Relaxed structures from a DFT study of the etch step (*N)2SiF2 + HF(g) + NH3(g) → (*N)SiF3 + *NH + NH3(g) (HF breaking the Si-N back bond, with NH3 as the proton's relay; once the site has reacted with 1 HF; the site also has a dative bond to *NH2) on β-Si3N4(0001) with 6.0 NH2 and 6.0 NH per nm²

They can include metastable forms and reference structures, such as a clean host or a free molecule. Learned potentials proposed many of the starting structures, and made any amorphous part.

A slab (F3H48N69Si45), relaxed in r2SCAN+rVV10 with the first 60 atoms held:
165
Lattice="13.1581 0 0 -6.5791 11.3953 0 0 0 25" pbc="T T F"
H 10.907 0.976 6
H 6.859 1.361 6
H 1.971 1.461 6
H 4.328 4.775 6
H 0.28 5.159 6
H 8.55 5.26 6
H -2.251 8.573 6
H 6.859 8.958 6
H 1.971 9.058 6
H 4.546 1.866 6.36
H -0.657 2.727 6.36
H 9.269 3.005 6.359
H -2.033 5.664 6.36
H 5.922 6.525 6.36
H 2.689 6.803 6.359
H 4.546 9.463 6.36
H -0.657 10.323 6.36
H -3.89 10.602 6.359
N 8.772 0 7.197
Si 10.487 0.212 7.197
Si 7.731 1.379 7.197
Si 1.52 2.207 7.197
N -0.203 2.392 7.197
N 4.609 2.426 7.197
N 8.752 2.779 7.197
N 2.193 3.798 7.197
Si 3.908 4.011 7.197
Si 1.152 5.177 7.197
Si 8.099 6.006 7.197
N -1.97 6.225 7.197
N 6.376 6.191 7.197
N 2.173 6.577 7.197
N -4.386 7.597 7.197
Si -2.672 7.809 7.197
Si 7.731 8.975 7.197
Si 1.52 9.804 7.197
N -0.203 9.989 7.197
N 4.609 10.023 7.197
N -4.406 10.375 7.197
N 4.386 0 8.649
N 10.985 1.02 8.649
N 1.97 1.372 8.649
N 6.783 1.406 8.649
Si 5.059 1.591 8.649
Si -1.152 2.42 8.649
Si 9.251 3.586 8.649
N -2.193 3.799 8.649
N 4.406 4.818 8.649
N 0.203 5.205 8.649
N 8.549 5.171 8.649
Si -1.52 5.389 8.649
Si 5.427 6.218 8.649
Si 2.672 7.384 8.649
N 4.386 7.597 8.649
N -2.173 8.617 8.649
N 1.97 8.969 8.649
N 6.782 9.003 8.649
Si 5.059 9.188 8.649
Si -1.152 10.017 8.649
Si -3.908 11.183 8.649
Si 10.495 0.19 10.094
Si 7.747 1.371 10.092
Si 1.513 2.191 10.14
N -0.217 2.4 10.086
N 4.627 2.422 10.093
N 8.766 2.781 10.095
N 2.194 3.786 10.126
Si 3.909 4.003 10.099
Si 1.164 5.172 10.097
Si 8.084 6.014 10.098
N -1.949 6.22 10.097
N 6.36 6.191 10.093
N 2.171 6.587 10.093
N -4.385 7.6 10.12
Si -2.666 7.805 10.104
Si 7.741 8.993 10.103
Si 1.5 9.796 10.102
N -0.222 9.992 10.097
N 4.622 10.009 10.097
N -4.399 10.398 10.104
N 2.203 11.382 10.119
N 6.816 1.368 11.539
Si 5.104 1.603 11.547
Si -1.201 2.426 11.487
Si 9.236 3.611 11.544
N 4.373 4.836 11.537
N 6.788 8.994 11.549
N 10.991 1.002 11.558
N 1.905 1.375 11.616
N -2.201 3.815 11.635
N 0.225 5.161 11.559
N 8.534 5.181 11.551
Si -1.492 5.4 11.556
Si 5.41 6.211 11.551
Si 2.659 7.387 11.558
N -2.177 8.611 11.554
N 1.944 8.962 11.556
Si 5.077 9.176 11.555
Si -1.178 10.02 11.558
Si -3.927 11.214 11.583
N 4.382 0.025 11.658
N 4.376 7.598 11.653
N -0.199 2.424 12.937
N 4.781 2.574 12.914
N 8.744 2.722 12.92
N 6.412 6.195 12.937
N -1.994 6.27 12.937
N 2.162 6.502 12.942
N -0.169 9.998 12.939
N 4.565 10.041 12.943
N -4.455 10.312 12.937
Si 10.453 0.199 13.007
Si 7.721 1.356 13.012
Si 3.928 4.042 13.012
Si 1.181 5.11 13.014
Si 8.107 6.011 13.012
Si -2.684 7.842 13.027
Si 7.706 8.937 13.024
Si 1.52 9.792 13.016
Si 1.643 2.107 13.248
N 2.225 3.74 13.193
N 8.775 7.586 13.151
N 2.179 11.384 13.152
H -0.379 3.3 13.463
H -0.699 1.76 13.574
H -2.365 5.636 13.641
H 2.92 6.469 13.625
H 6.09 6.882 13.621
H 4.125 9.401 13.605
H 4.543 1.954 13.676
H -3.789 10.381 13.698
H -0.55 10.598 13.666
H 9.162 3.091 13.764
F 2.891 1.218 13.912
N 11.108 0.968 14.42
N 0.141 4.969 14.386
N 4.298 4.954 14.432
N 6.712 8.805 14.425
N 2.099 8.978 14.423
N 6.791 1.319 14.473
N 8.629 5.179 14.454
N -2.263 8.71 14.452
H 5.256 5.201 14.625
H -0.501 5.716 14.602
H 1.794 8.03 14.588
H 6.021 9.525 14.563
H 6.258 2.14 14.718
H -1.286 8.803 14.684
F 1.007 1.909 14.835
H 8.026 4.426 14.76
H 10.591 1.672 14.924
H 11.623 0.385 15.062
H 0.55 4.55 15.209
H 8.746 5.83 15.222
H 7.302 0.963 15.27
H 3.797 4.676 15.263
H -2.838 8.508 15.263
H 7.25 8.642 15.271
H 2.103 9.524 15.272
H 1.94 0.382 15.84
H -3.097 11.305 15.915
N -3.991 11.207 16.386
H -4.27 9.802 16.512
F -4.396 8.776 16.605
H 2.676 0.243 17.299

A slab (F3H48N69Si45), relaxed in r2SCAN+rVV10 with the first 60 atoms held:
165
Lattice="13.1581 0 0 -6.5791 11.3953 0 0 0 25" pbc="T T F"
H 10.907 0.976 6
H 6.859 1.361 6
H 1.971 1.461 6
H 4.328 4.775 6
H 0.28 5.159 6
H 8.55 5.26 6
H -2.251 8.573 6
H 6.859 8.958 6
H 1.971 9.058 6
H 4.546 1.866 6.36
H -0.657 2.727 6.36
H 9.269 3.005 6.359
H -2.033 5.664 6.36
H 5.922 6.525 6.36
H 2.689 6.803 6.359
H 4.546 9.463 6.36
H -0.657 10.323 6.36
H -3.89 10.602 6.359
N 8.772 0 7.197
Si 10.487 0.212 7.197
Si 7.731 1.379 7.197
Si 1.52 2.207 7.197
N -0.203 2.392 7.197
N 4.609 2.426 7.197
N 8.752 2.779 7.197
N 2.193 3.798 7.197
Si 3.908 4.011 7.197
Si 1.152 5.177 7.197
Si 8.099 6.006 7.197
N -1.97 6.225 7.197
N 6.376 6.191 7.197
N 2.173 6.577 7.197
N -4.386 7.597 7.197
Si -2.672 7.809 7.197
Si 7.731 8.975 7.197
Si 1.52 9.804 7.197
N -0.203 9.989 7.197
N 4.609 10.023 7.197
N -4.406 10.375 7.197
N 4.386 0 8.649
N 10.985 1.02 8.649
N 1.97 1.372 8.649
N 6.783 1.406 8.649
Si 5.059 1.591 8.649
Si -1.152 2.42 8.649
Si 9.251 3.586 8.649
N -2.193 3.799 8.649
N 4.406 4.818 8.649
N 0.203 5.205 8.649
N 8.549 5.171 8.649
Si -1.52 5.389 8.649
Si 5.427 6.218 8.649
Si 2.672 7.384 8.649
N 4.386 7.597 8.649
N -2.173 8.617 8.649
N 1.97 8.969 8.649
N 6.782 9.003 8.649
Si 5.059 9.188 8.649
Si -1.152 10.017 8.649
Si -3.908 11.183 8.649
Si 10.492 0.191 10.093
Si 7.743 1.373 10.095
Si 1.517 2.195 10.138
N -0.215 2.397 10.087
N 4.625 2.421 10.095
N 8.767 2.78 10.098
N 2.194 3.788 10.114
Si 3.908 4.002 10.094
Si 1.166 5.174 10.094
Si 8.088 6.012 10.101
N -1.951 6.22 10.094
N 6.364 6.193 10.091
N 2.171 6.589 10.093
N -4.383 7.6 10.121
Si -2.665 7.805 10.105
Si 7.74 8.99 10.102
Si 1.497 9.798 10.101
N -0.226 9.989 10.1
N 4.623 10.009 10.098
N -4.402 10.399 10.109
N 2.201 11.383 10.116
N 6.812 1.364 11.541
Si -1.195 2.418 11.49
N 4.372 4.843 11.523
Si -1.49 5.393 11.546
Si 5.409 6.213 11.544
N 6.786 8.978 11.546
N 10.99 1.001 11.556
N 1.915 1.392 11.618
Si 5.101 1.607 11.554
Si 9.24 3.606 11.55
N -2.193 3.808 11.632
N 0.226 5.164 11.552
N 8.54 5.18 11.555
Si 2.658 7.392 11.556
N -2.182 8.609 11.561
N 1.939 8.964 11.555
Si 5.077 9.177 11.558
Si -1.184 10.02 11.562
Si -3.93 11.225 11.582
N 4.379 0.027 11.663
N 4.376 7.601 11.653
N 4.768 2.583 12.916
N 8.751 2.721 12.927
N 6.409 6.176 12.929
N -1.993 6.263 12.922
N 2.154 6.524 12.944
N -4.474 10.311 12.927
Si 10.449 0.203 13.004
Si 7.72 1.364 13.017
N -0.195 2.406 12.953
Si 3.931 4.062 13.002
Si 1.176 5.132 13.008
Si 8.101 5.999 13.02
Si -2.689 7.822 13.033
Si 7.705 8.928 13.017
Si 1.518 9.795 13.012
N -0.176 10.011 12.95
N 4.574 10.047 12.95
N 2.177 11.384 13.136
Si 1.644 2.155 13.245
N 2.23 3.772 13.152
N 8.768 7.579 13.157
H -0.388 3.279 13.477
H -0.693 1.732 13.592
H 2.916 6.48 13.624
H 4.131 9.405 13.61
H -0.51 10.693 13.629
H 4.627 1.988 13.721
H -2.265 5.635 13.67
H 6.037 6.789 13.651
H 9.004 3.21 13.778
H -4.048 10.631 13.783
F 2.829 1.197 13.926
N 11.103 0.99 14.411
N 0.142 4.99 14.384
N 4.277 4.992 14.417
N 6.728 8.831 14.433
N 2.104 8.987 14.423
N 6.797 1.305 14.479
N 8.58 5.157 14.47
N -2.193 8.496 14.535
H -0.447 5.767 14.642
H 1.797 8.04 14.587
H -1.265 8.893 14.566
H 6.059 9.559 14.622
H 5.244 5.059 14.696
H 10.587 1.744 14.842
H 6.364 2.15 14.833
F 1.072 2.155 14.885
H 7.883 4.545 14.878
H -2.848 9.08 15.03
H 11.492 0.388 15.121
H 7.325 0.881 15.232
H 0.545 4.527 15.186
H 3.738 4.679 15.214
H 8.916 5.785 15.189
H 7.188 8.504 15.27
H 2.075 9.538 15.269
H 2.786 2.181 16.014
H 3.906 1.042 16.226
F 5.738 3.306 16.438
H 4.854 2.817 16.471
N 3.622 1.958 16.556
H 3.344 1.856 17.525

A slab (F3H48N69Si45), relaxed in r2SCAN+rVV10 with the first 60 atoms held:
165
Lattice="13.1581 0 0 -6.5791 11.3953 0 0 0 25" pbc="T T F"
H 10.907 0.976 6
H 6.859 1.361 6
H 1.971 1.461 6
H 4.328 4.775 6
H 0.28 5.159 6
H 8.55 5.26 6
H -2.251 8.573 6
H 6.859 8.958 6
H 1.971 9.058 6
H 4.546 1.866 6.36
H -0.657 2.727 6.36
H 9.269 3.005 6.359
H -2.033 5.664 6.36
H 5.922 6.525 6.36
H 2.689 6.803 6.359
H 4.546 9.463 6.36
H -0.657 10.323 6.36
H -3.89 10.602 6.359
N 8.772 0 7.197
Si 10.487 0.212 7.197
Si 7.731 1.379 7.197
Si 1.52 2.207 7.197
N -0.203 2.392 7.197
N 4.609 2.426 7.197
N 8.752 2.779 7.197
N 2.193 3.798 7.197
Si 3.908 4.011 7.197
Si 1.152 5.177 7.197
Si 8.099 6.006 7.197
N -1.97 6.225 7.197
N 6.376 6.191 7.197
N 2.173 6.577 7.197
N -4.386 7.597 7.197
Si -2.672 7.809 7.197
Si 7.731 8.975 7.197
Si 1.52 9.804 7.197
N -0.203 9.989 7.197
N 4.609 10.023 7.197
N -4.406 10.375 7.197
N 4.386 0 8.649
N 10.985 1.02 8.649
N 1.97 1.372 8.649
N 6.783 1.406 8.649
Si 5.059 1.591 8.649
Si -1.152 2.42 8.649
Si 9.251 3.586 8.649
N -2.193 3.799 8.649
N 4.406 4.818 8.649
N 0.203 5.205 8.649
N 8.549 5.171 8.649
Si -1.52 5.389 8.649
Si 5.427 6.218 8.649
Si 2.672 7.384 8.649
N 4.386 7.597 8.649
N -2.173 8.617 8.649
N 1.97 8.969 8.649
N 6.782 9.003 8.649
Si 5.059 9.188 8.649
Si -1.152 10.017 8.649
Si -3.908 11.183 8.649
Si 10.493 0.191 10.097
Si 7.741 1.375 10.096
Si 1.517 2.197 10.134
N -0.216 2.4 10.09
N 4.622 2.416 10.095
N 8.766 2.781 10.094
N 2.195 3.791 10.118
Si 3.911 4 10.098
Si 1.165 5.177 10.095
Si 8.085 6.013 10.097
N -1.954 6.216 10.094
N 6.363 6.19 10.091
N 2.174 6.589 10.093
N -4.383 7.6 10.125
Si -2.665 7.802 10.103
Si 7.741 8.993 10.102
Si 1.5 9.799 10.103
N -0.224 9.991 10.099
N 4.623 10.008 10.098
N -4.405 10.402 10.105
N 2.199 11.386 10.121
N 6.807 1.384 11.546
Si -1.197 2.412 11.494
Si 9.24 3.605 11.543
N 4.391 4.822 11.538
N 8.538 5.177 11.548
Si -1.494 5.394 11.55
Si 5.412 6.206 11.548
N 6.791 8.983 11.547
N 10.993 0.994 11.561
N 1.909 1.391 11.615
Si 5.089 1.595 11.555
N -2.194 3.804 11.64
N 0.222 5.176 11.553
Si 2.665 7.396 11.556
N 4.382 7.595 11.647
N -2.175 8.604 11.556
N 1.947 8.967 11.555
Si 5.08 9.174 11.555
Si -1.179 10.018 11.561
Si -3.938 11.219 11.585
N 4.373 0.016 11.664
N 4.696 2.528 12.928
N 8.744 2.719 12.916
N 6.414 6.186 12.933
N -2.014 6.256 12.927
N 2.169 6.523 12.94
N -0.167 10.004 12.941
N 4.583 10.041 12.944
N -4.458 10.298 12.93
Si 10.464 0.194 13.022
Si 7.722 1.353 13.016
N -0.203 2.404 12.968
Si 3.922 4.045 13.015
Si 1.172 5.146 13.01
Si 8.106 5.994 13.012
Si -2.688 7.83 13.02
Si 7.708 8.926 13.018
Si 1.527 9.792 13.02
N 2.215 3.778 13.147
Si 1.618 2.17 13.223
N 8.772 7.572 13.177
N 2.186 11.385 13.153
H -0.381 3.287 13.489
H -0.738 1.75 13.614
H -2.382 5.617 13.627
H 2.924 6.478 13.626
H 6.067 6.846 13.628
H 4.184 9.402 13.632
H -0.526 10.642 13.648
H 4.425 1.906 13.679
H 9.224 3.032 13.749
H -3.812 10.399 13.706
F 2.685 1.185 13.99
N 11.117 0.974 14.421
N 4.281 4.944 14.438
N 0.124 5.029 14.375
N 8.625 5.146 14.444
N -2.245 8.7 14.44
N 6.717 8.8 14.428
N 2.103 8.985 14.428
N 6.784 1.31 14.461
H -0.517 5.795 14.517
H 1.806 8.039 14.612
H -1.266 8.878 14.606
H 6.181 2.082 14.696
H 8.053 4.358 14.718
H 5.243 5.15 14.656
H 6.107 9.567 14.669
H 10.581 1.667 14.921
F 1.004 2.288 14.946
H 11.679 0.429 15.08
H 0.579 4.754 15.236
H 8.731 5.767 15.236
H 7.219 8.479 15.244
H 7.254 0.937 15.274
H 3.752 4.655 15.253
H -2.721 8.424 15.286
H 2.144 9.541 15.27
H -5.717 11.303 15.678
H 1.806 3.104 15.849
N -6.491 11.342 16.335
F 2.241 3.734 16.443
H 0.192 0.842 16.8
H 6.825 10.622 17.03

A slab (F3H48N69Si45), relaxed in r2SCAN+rVV10 with the first 60 atoms held:
165
Lattice="13.1581 0 0 -6.5791 11.3953 0 0 0 25" pbc="T T F"
H 10.907 0.976 6
H 6.859 1.361 6
H 1.971 1.461 6
H 4.328 4.775 6
H 0.28 5.159 6
H 8.55 5.26 6
H -2.251 8.573 6
H 6.859 8.958 6
H 1.971 9.058 6
H 4.546 1.866 6.36
H -0.657 2.727 6.36
H 9.269 3.005 6.359
H -2.033 5.664 6.36
H 5.922 6.525 6.36
H 2.689 6.803 6.359
H 4.546 9.463 6.36
H -0.657 10.323 6.36
H -3.89 10.602 6.359
N 8.772 0 7.197
Si 10.487 0.212 7.197
Si 7.731 1.379 7.197
Si 1.52 2.207 7.197
N -0.203 2.392 7.197
N 4.609 2.426 7.197
N 8.752 2.779 7.197
N 2.193 3.798 7.197
Si 3.908 4.011 7.197
Si 1.152 5.177 7.197
Si 8.099 6.006 7.197
N -1.97 6.225 7.197
N 6.376 6.191 7.197
N 2.173 6.577 7.197
N -4.386 7.597 7.197
Si -2.672 7.809 7.197
Si 7.731 8.975 7.197
Si 1.52 9.804 7.197
N -0.203 9.989 7.197
N 4.609 10.023 7.197
N -4.406 10.375 7.197
N 4.386 0 8.649
N 10.985 1.02 8.649
N 1.97 1.372 8.649
N 6.783 1.406 8.649
Si 5.059 1.591 8.649
Si -1.152 2.42 8.649
Si 9.251 3.586 8.649
N -2.193 3.799 8.649
N 4.406 4.818 8.649
N 0.203 5.205 8.649
N 8.549 5.171 8.649
Si -1.52 5.389 8.649
Si 5.427 6.218 8.649
Si 2.672 7.384 8.649
N 4.386 7.597 8.649
N -2.173 8.617 8.649
N 1.97 8.969 8.649
N 6.782 9.003 8.649
Si 5.059 9.188 8.649
Si -1.152 10.017 8.649
Si -3.908 11.183 8.649
Si 10.492 0.19 10.092
Si 7.743 1.373 10.095
Si 1.517 2.195 10.138
N -0.215 2.397 10.087
N 4.626 2.421 10.095
N 8.767 2.78 10.098
N 2.194 3.788 10.115
Si 3.908 4.002 10.094
Si 1.166 5.174 10.094
Si 8.088 6.012 10.101
N -1.95 6.221 10.094
N 6.363 6.193 10.091
N 2.17 6.589 10.093
N -4.383 7.6 10.121
Si -2.665 7.806 10.105
Si 7.74 8.99 10.102
Si 1.497 9.798 10.101
N -0.226 9.989 10.1
N 4.623 10.009 10.098
N -4.402 10.399 10.109
N 2.201 11.383 10.116
N 6.812 1.364 11.541
Si -1.196 2.418 11.489
N 4.371 4.843 11.523
Si -1.49 5.394 11.547
Si 5.409 6.213 11.544
N 6.786 8.978 11.546
N 10.99 1.001 11.555
N 1.915 1.392 11.619
Si 5.102 1.607 11.555
Si 9.24 3.606 11.55
N -2.193 3.809 11.631
N 0.226 5.164 11.553
N 8.54 5.181 11.555
Si 2.659 7.392 11.556
N -2.183 8.609 11.561
N 1.94 8.964 11.554
Si 5.077 9.178 11.558
Si -1.183 10.02 11.562
Si -3.93 11.224 11.583
N 4.379 0.027 11.663
N 4.376 7.601 11.653
N 4.77 2.583 12.917
N 8.752 2.721 12.927
N 6.409 6.175 12.929
N -1.991 6.264 12.923
N 2.154 6.524 12.944
N -0.175 10.01 12.95
N -4.475 10.313 12.929
Si 10.449 0.204 13.003
Si 7.722 1.364 13.017
N -0.196 2.408 12.951
Si 3.932 4.061 13.002
Si 1.177 5.132 13.008
Si 8.1 6 13.02
Si -2.689 7.823 13.034
Si 7.705 8.928 13.017
Si 1.519 9.795 13.011
N 4.576 10.048 12.95
N 2.178 11.384 13.134
Si 1.643 2.154 13.245
N 2.23 3.771 13.152
N 8.768 7.58 13.156
H -0.39 3.281 13.474
H -0.694 1.736 13.59
H 2.916 6.482 13.624
H 4.133 9.407 13.61
H -0.51 10.689 13.631
H 4.631 1.99 13.723
H -2.262 5.636 13.672
H 6.035 6.785 13.653
H 8.997 3.216 13.778
H -4.053 10.638 13.785
F 2.832 1.2 13.928
N 11.1 0.994 14.411
N 0.144 4.989 14.386
N 4.277 4.992 14.418
N 6.729 8.831 14.434
N 2.105 8.988 14.422
N 6.801 1.301 14.478
N 8.576 5.157 14.47
N -2.191 8.496 14.536
H -0.444 5.766 14.648
H 1.797 8.041 14.587
H -1.256 8.88 14.561
H 6.059 9.558 14.622
H 5.244 5.054 14.7
H 10.578 1.745 14.839
H 6.363 2.141 14.838
F 1.07 2.148 14.882
H 7.874 4.551 14.878
H -2.834 9.11 15.013
H 11.494 0.396 15.122
H 7.325 0.871 15.23
H 0.547 4.52 15.185
H 3.734 4.682 15.214
H 8.917 5.782 15.189
H 7.192 8.508 15.271
H 2.079 9.539 15.268
H 2.821 2.154 15.953
F 5.741 3.291 16.428
H 3.871 1.033 16.457
H 4.848 2.815 16.475
N 3.597 2 16.599
H 3.229 2.07 17.54

A slab (F3H45N68Si45), relaxed in r2SCAN+rVV10 with the first 60 atoms held:
161
Lattice="13.1581 0 0 -6.5791 11.3953 0 0 0 25" pbc="T T F"
H 10.907 0.976 6
H 6.859 1.361 6
H 1.971 1.461 6
H 4.328 4.775 6
H 0.28 5.159 6
H 8.55 5.26 6
H -2.251 8.573 6
H 6.859 8.958 6
H 1.971 9.058 6
H 4.546 1.866 6.36
H -0.657 2.727 6.36
H 9.269 3.005 6.359
H -2.033 5.664 6.36
H 5.922 6.525 6.36
H 2.689 6.803 6.359
H 4.546 9.463 6.36
H -0.657 10.323 6.36
H -3.89 10.602 6.359
N 8.772 0 7.197
Si 10.487 0.212 7.197
Si 7.731 1.379 7.197
Si 1.52 2.207 7.197
N -0.203 2.392 7.197
N 4.609 2.426 7.197
N 8.752 2.779 7.197
N 2.193 3.798 7.197
Si 3.908 4.011 7.197
Si 1.152 5.177 7.197
Si 8.099 6.006 7.197
N -1.97 6.225 7.197
N 6.376 6.191 7.197
N 2.173 6.577 7.197
N -4.386 7.597 7.197
Si -2.672 7.809 7.197
Si 7.731 8.975 7.197
Si 1.52 9.804 7.197
N -0.203 9.989 7.197
N 4.609 10.023 7.197
N -4.406 10.375 7.197
N 4.386 0 8.649
N 10.985 1.02 8.649
N 1.97 1.372 8.649
N 6.783 1.406 8.649
Si 5.059 1.591 8.649
Si -1.152 2.42 8.649
Si 9.251 3.586 8.649
N -2.193 3.799 8.649
N 4.406 4.818 8.649
N 0.203 5.205 8.649
N 8.549 5.171 8.649
Si -1.52 5.389 8.649
Si 5.427 6.218 8.649
Si 2.672 7.384 8.649
N 4.386 7.597 8.649
N -2.173 8.617 8.649
N 1.97 8.969 8.649
N 6.782 9.003 8.649
Si 5.059 9.188 8.649
Si -1.152 10.017 8.649
Si -3.908 11.183 8.649
N 8.79 0.004 10.141
Si 10.511 0.204 10.115
Si 7.744 1.386 10.098
Si 1.506 2.205 10.114
N -0.224 2.412 10.119
N 4.607 2.416 10.087
N 8.761 2.789 10.093
N 2.19 3.785 10.147
Si 3.907 4.004 10.108
Si 1.154 5.182 10.11
Si 8.067 6.002 10.101
N -1.958 6.233 10.077
N 6.341 6.168 10.105
N 2.175 6.585 10.09
N 8.764 7.581 10.116
Si -2.678 7.81 10.097
Si 7.74 8.969 10.095
Si 1.514 9.806 10.103
N -0.209 9.994 10.089
N 4.627 10.014 10.098
N -4.357 10.337 10.083
N 1.821 1.249 11.544
Si 5.094 1.61 11.544
Si -1.21 2.479 11.539
Si 9.216 3.624 11.546
Si -1.513 5.43 11.537
Si 2.672 7.396 11.548
N -2.191 8.624 11.544
N 6.799 9.005 11.546
Si -1.158 10.007 11.548
Si -3.855 11.141 11.545
N 4.414 0.023 11.614
N 11.039 1.009 11.594
N 6.81 1.427 11.551
N 10.927 3.849 11.599
N 4.347 4.796 11.579
N 0.206 5.206 11.563
N 8.499 5.18 11.556
Si 5.39 6.177 11.573
N 4.387 7.59 11.64
N 1.956 8.971 11.554
Si 5.085 9.168 11.551
H 0.907 0.852 11.778
N 4.558 2.466 12.903
N 8.755 2.728 12.924
N -2.038 6.291 12.899
N 2.198 6.507 12.919
N -0.153 10.02 12.928
N 4.573 10.035 12.932
N -4.343 10.284 12.932
Si 10.474 0.193 13.04
Si 7.725 1.368 13.021
Si 3.793 3.985 13.041
Si 1.133 5.187 13.049
Si 8.098 6.016 13.022
N 6.4 6.193 12.953
Si -2.707 7.855 13.03
Si 7.727 8.969 13.018
Si 1.538 9.801 13.02
N -0.372 2.676 13.12
N 8.751 7.6 13.142
N 8.771 0.004 13.173
N 2.077 3.757 13.297
H -0.572 3.642 13.419
H 4.195 1.817 13.591
H -2.353 5.665 13.635
H 2.943 6.469 13.615
H 4.192 9.399 13.631
H -0.51 10.666 13.629
H -1.031 2.158 13.744
H 9.346 2.938 13.718
H 6.045 6.846 13.65
H -4.335 10.882 13.75
F 0.659 0.756 14.028
Si 1.312 2.301 13.973
N 6.732 1.319 14.425
N 4.272 4.891 14.434
N 8.661 5.193 14.438
N 0.086 5.277 14.405
N 6.752 8.931 14.436
N 2.099 8.972 14.422
N 11.004 0.981 14.492
H -0.511 6.076 14.543
N -2.176 8.506 14.528
F 2.706 1.622 14.558
H 6.048 2.047 14.573
H 5.257 5.063 14.575
H 1.795 8.021 14.573
H -1.194 8.748 14.554
H 6.138 9.714 14.604
H 8.158 4.368 14.73
H 11.863 0.664 14.923
H -2.707 9.288 14.887
H 10.306 1.182 15.192
H 8.82 5.808 15.226
H 7.163 1.017 15.286
H 3.816 4.606 15.29
H 0.377 4.831 15.261
H 7.263 8.686 15.273
H 2.084 9.506 15.279
F 0.744 2.787 15.422

A slab (F3H45N68Si45), relaxed in r2SCAN+rVV10 with the first 60 atoms held:
161
Lattice="13.1581 0 0 -6.5791 11.3953 0 0 0 25" pbc="T T F"
H 10.907 0.976 6
H 6.859 1.361 6
H 1.971 1.461 6
H 4.328 4.775 6
H 0.28 5.159 6
H 8.55 5.26 6
H -2.251 8.573 6
H 6.859 8.958 6
H 1.971 9.058 6
H 4.546 1.866 6.36
H -0.657 2.727 6.36
H 9.268 3.005 6.359
H -2.033 5.664 6.36
H 5.922 6.525 6.36
H 2.69 6.803 6.359
H 4.546 9.463 6.36
H -0.657 10.323 6.36
H -3.89 10.602 6.359
N 8.772 0 7.197
Si 10.487 0.212 7.197
Si 7.731 1.378 7.197
Si 1.52 2.207 7.197
N -0.203 2.392 7.197
N 4.609 2.426 7.197
N 8.752 2.779 7.197
N 2.193 3.798 7.197
Si 3.908 4.011 7.197
Si 1.152 5.177 7.197
Si 8.099 6.006 7.197
N -1.97 6.225 7.197
N 6.376 6.19 7.197
N 2.173 6.577 7.197
N -4.386 7.597 7.197
Si -2.672 7.809 7.197
Si 7.731 8.975 7.197
Si 1.52 9.804 7.197
N -0.203 9.989 7.197
N 4.609 10.023 7.197
N -4.406 10.375 7.197
N 4.386 0 8.649
N 10.985 1.02 8.649
N 1.97 1.372 8.649
N 6.782 1.406 8.649
Si 5.059 1.591 8.649
Si -1.152 2.42 8.649
Si 9.251 3.586 8.649
N -2.193 3.798 8.649
N 4.406 4.818 8.649
N 0.203 5.205 8.649
N 8.549 5.171 8.649
Si -1.52 5.39 8.649
Si 5.427 6.218 8.649
Si 2.672 7.384 8.649
N 4.386 7.597 8.649
N -2.173 8.617 8.649
N 1.97 8.969 8.649
N 6.782 9.003 8.649
Si 5.059 9.188 8.649
Si -1.152 10.017 8.649
Si -3.908 11.183 8.649
N 8.791 0.006 10.144
Si 10.514 0.206 10.119
Si 7.744 1.388 10.099
Si 1.511 2.203 10.102
N -0.217 2.398 10.12
N 4.634 2.426 10.088
N 8.764 2.789 10.094
N 2.19 3.792 10.149
Si 3.911 4.002 10.11
Si 1.156 5.185 10.109
Si 8.07 6.001 10.102
N -1.961 6.228 10.078
N 6.342 6.16 10.107
N 2.176 6.588 10.09
N 8.763 7.585 10.114
Si -2.679 7.806 10.097
Si 7.734 8.972 10.098
Si 1.516 9.807 10.103
N -0.208 9.986 10.091
N 4.625 10.013 10.099
N -4.391 10.363 10.09
N 2.018 1.337 11.489
Si 5.093 1.588 11.538
Si 9.232 3.617 11.546
Si -1.516 5.419 11.536
Si 2.678 7.399 11.544
N -2.193 8.617 11.544
N 6.794 8.988 11.546
Si -3.871 11.155 11.544
N 4.421 -0.001 11.627
N 11.039 1.005 11.603
N 6.81 1.426 11.557
Si -1.174 2.453 11.561
N -2.211 3.829 11.605
N 4.344 4.792 11.592
N 0.206 5.212 11.563
N 8.513 5.176 11.555
Si 5.393 6.175 11.576
N 4.39 7.587 11.64
N 1.963 8.973 11.554
Si 5.086 9.167 11.551
Si -1.154 9.994 11.553
H 2.566 1.982 12.052
N 4.498 2.446 12.888
N 8.758 2.724 12.925
N -2.048 6.281 12.895
N 2.205 6.509 12.914
N -0.147 9.997 12.934
N 4.573 10.028 12.936
N -4.367 10.305 12.938
Si 10.475 0.186 13.042
Si 7.728 1.364 13.022
Si 1.12 5.211 13.05
Si 8.106 6.015 13.019
N 6.405 6.184 12.956
Si -2.709 7.849 13.028
Si 7.723 8.973 13.016
Si 1.544 9.794 13.022
Si 3.793 3.999 13.063
N 8.749 7.604 13.139
N 8.77 -0.001 13.179
N -0.374 2.676 13.176
N 2.062 3.775 13.333
H -0.619 3.638 13.448
H 4.224 1.812 13.629
H -2.36 5.657 13.633
H 2.936 6.493 13.624
H 6.062 6.852 13.645
H 4.186 9.389 13.629
H -0.511 10.64 13.634
H 9.348 2.936 13.72
H -4.449 10.928 13.733
H -1.043 2.14 13.775
Si 1.281 2.395 14.141
F 0.746 0.828 14.176
N 6.725 1.324 14.421
N 8.671 5.193 14.437
N 0.078 5.338 14.406
N 6.748 8.923 14.435
N 2.114 8.969 14.425
N 11.007 0.965 14.501
N 4.299 4.876 14.457
H -0.528 6.137 14.503
N -2.183 8.502 14.526
H 6.07 2.073 14.589
H 5.282 5.074 14.567
H 1.788 8.031 14.603
H -1.202 8.748 14.557
H 6.116 9.692 14.6
H 8.165 4.369 14.728
F 2.712 1.826 14.765
H 11.847 0.62 14.948
H -2.719 9.287 14.872
H 10.308 1.196 15.19
H 8.827 5.808 15.225
H 7.145 0.994 15.277
H 3.87 4.577 15.321
H 0.373 4.946 15.285
H 7.266 8.694 15.273
H 2.137 9.52 15.272
F 0.655 2.914 15.539
